Relaxed structures: Fm-3m Pt(110) on P-43m Cu3VSe4(110)

4 cells of Pt(110) on 1 of Cu3VSe4(110), with [1-10] along [001]; the film is strained by −0.3% and −0.3% in the plane and +0.8% along its normal. The learned potential PET-MAD placed the film on the substrate, for up to three pairs of terminations. DFT then relaxed up to 6 Å on each side of the interface, with the rest of the substrate held and the rest of the film rigid, and the same atoms of each slab alone.

The interface (18 Cu, 36 Pt, 24 Se and 6 V atoms), relaxed in r2SCAN+rVV10:
84
Lattice="5.5464 0 0 0 7.8438 0 0 0 48" pbc="T T F"
Se 4.11 0.018 6.636
Cu 3.091 2.006 7.098
Cu 5.542 0.001 8.544
Se 1.463 5.954 8.494
Se 1.378 1.976 8.62
V 2.76 7.822 8.572
Cu 2.793 1.952 10.54
Cu 2.732 5.874 10.509
Se 4.127 7.818 10.48
Se 4.128 3.928 10.575
Se 1.415 2.002 12.491
Cu 0 3.922 12.491
V 2.773 3.922 12.491
Se 1.415 5.842 12.491
Se 4.131 3.922 14.411
Se 4.131 0 14.492
Cu 2.773 1.961 14.452
Cu 2.773 5.883 14.452
Cu 0 0 16.413
V 2.773 0 16.413
Se 1.415 1.92 16.413
Se 1.415 5.923 16.413
Se 4.131 0 18.333
Cu 2.773 1.961 18.374
Se 4.131 3.922 18.414
Cu 2.773 5.883 18.374
Se 1.415 2.002 20.335
Cu 0 3.922 20.335
V 2.773 3.922 20.335
Se 1.415 5.842 20.335
Se 4.131 0 22.336
Cu 2.773 1.961 22.296
Se 4.131 3.922 22.255
Cu 2.773 5.883 22.296
Cu 0 0 24.257
V 2.773 0 24.257
Se 1.415 1.92 24.257
Se 1.415 5.923 24.257
Cu 2.865 1.977 26.128
Cu 2.879 5.854 26.118
Se 4.145 7.841 26.151
Se 3.835 3.911 26.984
Se 1.059 2 27.853
Se 1.086 5.799 27.86
V 2.142 3.877 28.965
Cu 4.799 3.866 29.148
Cu 1.995 7.794 29.074
Se 4.516 7.793 29.373
Pt 3.444 1.932 30.317
Pt 0.733 1.993 30.298
Pt 0.732 5.728 30.305
Pt 3.45 5.801 30.323
Pt 2.172 3.863 31.678
Pt 4.89 3.861 31.801
Pt 2.124 7.783 31.774
Pt 4.912 7.786 31.812
Pt 0.763 1.919 33.123
Pt 0.762 5.806 33.125
Pt 3.518 1.919 33.185
Pt 3.517 5.806 33.188
Pt 2.115 3.861 34.535
Pt 2.117 7.785 34.54
Pt 4.9 7.785 34.531
Pt 4.906 3.862 34.555
Pt 0.723 1.902 35.947
Pt 3.496 1.902 35.947
Pt 0.723 5.824 35.947
Pt 3.496 5.824 35.947
Pt 2.111 3.863 37.318
Pt 4.884 3.863 37.318
Pt 2.111 7.785 37.318
Pt 4.884 7.785 37.318
Pt 0.726 1.903 38.714
Pt 3.499 1.903 38.714
Pt 0.726 5.825 38.714
Pt 3.499 5.825 38.714
Pt 2.116 3.864 40.213
Pt 4.889 3.864 40.213
Pt 2.116 7.786 40.213
Pt 4.889 7.786 40.213
Pt 0.733 1.903 41.405
Pt 3.506 1.903 41.405
Pt 0.733 5.825 41.405
Pt 3.506 5.825 41.405

The slab of P-43m Cu3VSe4(110) alone (18 Cu, 24 Se and 6 V atoms), relaxed in r2SCAN+rVV10:
48
Lattice="5.5464 0 0 0 7.8438 0 0 0 38.4" pbc="T T F"
Se 4.11 0.018 7.515
Cu 3.091 2.006 7.976
Cu 5.542 0.001 9.423
Se 1.463 5.954 9.373
Se 1.378 1.976 9.499
V 2.76 7.822 9.45
Cu 2.793 1.952 11.418
Cu 2.732 5.874 11.387
Se 4.127 7.818 11.358
Se 4.128 3.928 11.453
Se 1.415 2.002 13.369
Cu 0 3.922 13.369
V 2.773 3.922 13.369
Se 1.415 5.842 13.369
Cu 2.773 1.961 15.33
Se 4.131 3.922 15.29
Cu 2.773 5.883 15.33
Se 4.131 0 15.371
Cu 0 0 17.291
V 2.773 0 17.291
Se 1.415 1.92 17.291
Se 1.415 5.923 17.291
Se 4.131 0 19.212
Cu 2.773 1.961 19.252
Se 4.131 3.922 19.293
Cu 2.773 5.883 19.252
Se 1.415 2.002 21.213
Cu 0 3.922 21.213
V 2.773 3.922 21.213
Se 1.415 5.842 21.213
Se 4.131 3.922 23.134
Se 4.131 0 23.215
Cu 2.773 1.961 23.174
Cu 2.773 5.883 23.174
Cu 0 0 25.135
V 2.773 0 25.135
Se 1.415 1.92 25.135
Se 1.415 5.923 25.135
Se 4.118 -0.001 27.091
Se 3.991 3.921 27.118
Cu 2.654 1.915 27.167
Cu 2.655 5.927 27.167
Cu 0.957 0 27.789
Cu 5.458 3.921 29.012
V 2.674 3.922 29.068
Se 1.32 1.978 29.181
Se 1.319 5.865 29.179
Se 3.963 3.923 30.861

The strained slab of Fm-3m Pt(110) alone (36 Pt atoms), relaxed in r2SCAN+rVV10:
36
Lattice="5.5464 0 0 0 7.8438 0 0 0 24" pbc="T T F"
Pt 0.785 1.901 6.572
Pt 3.558 1.901 6.572
Pt 0.785 5.823 6.572
Pt 3.558 5.823 6.572
Pt 2.17 3.862 7.764
Pt 4.943 3.862 7.764
Pt 2.17 7.784 7.764
Pt 4.943 7.784 7.764
Pt 0.779 1.9 9.257
Pt 3.553 1.9 9.257
Pt 0.779 5.822 9.257
Pt 3.553 5.822 9.257
Pt 2.165 3.861 10.617
Pt 4.938 3.861 10.617
Pt 2.165 7.783 10.617
Pt 4.938 7.783 10.617
Pt 0.778 1.9 12.009
Pt 3.551 1.9 12.009
Pt 0.778 5.822 12.009
Pt 3.551 5.822 12.009
Pt 2.167 3.862 13.38
Pt 4.94 3.862 13.38
Pt 2.167 7.784 13.38
Pt 4.94 7.784 13.38
Pt 0.782 1.902 14.776
Pt 3.555 1.902 14.776
Pt 0.782 5.824 14.776
Pt 3.555 5.824 14.776
Pt 2.172 3.862 16.275
Pt 4.945 3.862 16.275
Pt 2.172 7.784 16.275
Pt 4.945 7.784 16.275
Pt 0.789 1.902 17.467
Pt 3.562 1.902 17.467
Pt 0.789 5.824 17.467
Pt 3.562 5.824 17.467
